Relaxed crystal structures

Cu8Mg3O16 (P-4), relaxed in r2SCAN:
{"group": "P-4", "cell": {"a": 5.442, "c": 9.279}, "sites": [["Mg", "1d", 0.5, 0.5, 0.5], ["Mg", "2g", 0, 0.5, 0.7572], ["Cu", "4h", -0.0021, 0.7466, 0.3764], ["Cu", "4h", 0.5163, 0.2521, 0.8744], ["O", "4h", 0.1548, 0.7718, 0.2044], ["O", "4h", 0.8398, 0.7071, 0.5496], ["O", "4h", 0.6653, 0.2985, 0.7003], ["O", "4h", 0.3831, 0.21, 0.0523]]}

Cu5MgO8 (P-1), relaxed in r2SCAN:
{"group": "P-1", "cell": {"a": 3.246, "b": 8.73, "c": 5.067, "alpha": 91.95, "beta": 95.42, "gamma": 88.01}, "sites": [["Mg", "1a", 0, 0, 0], ["Cu", "1g", 0, 0.5, 0.5], ["Cu", "2i", 0.3271, 0.1431, 0.5517], ["Cu", "2i", 0.328, 0.3595, 0.0468], ["O", "2i", 0.0721, 0.2095, 0.8416], ["O", "2i", 0.1126, 0.3009, 0.3498], ["O", "2i", 0.5216, 0.0338, 0.2681], ["O", "2i", 0.4576, 0.4708, 0.766]]}

Cu3O4 (P21/c), relaxed in r2SCAN+U:
{"group": "P2_1/c", "cell": {"a": 3.384, "b": 8.501, "c": 5.098, "beta": 102.93}, "sites": [["Cu", "2a", 0, 0, 0], ["Cu", "4e", 0.3159, 0.1409, 0.5452], ["O", "4e", 0.0823, 0.1971, 0.826], ["O", "4e", 0.4908, 0.0406, 0.272]]}

Cu5MgO8 (P21/c), relaxed in r2SCAN:
{"group": "P2_1/c", "cell": {"a": 6.434, "b": 8.764, "c": 5.068, "beta": 96.33}, "sites": [["Mg", "2a", 0, 0, 0], ["Cu", "2b", 0.5, 0, 0], ["Cu", "4e", 0.1661, 0.1422, 0.5595], ["Cu", "4e", 0.6626, 0.1417, 0.5322], ["O", "4e", 0.0458, 0.2092, 0.8471], ["O", "4e", 0.5471, 0.199, 0.8325], ["O", "4e", 0.2543, 0.0329, 0.2859], ["O", "4e", 0.748, 0.0325, 0.2488]]}

Cu3O4 (I41/a), relaxed in r2SCAN:
{"group": "I4_1/a", "origin": 2, "cell": {"a": 5.223, "c": 9.996}, "sites": [["Cu", "8c", 0, 0, 0], ["Cu", "4b", 0, 0.25, 0.625], ["O", "16f", 0.198, 0.0431, 0.849]]}
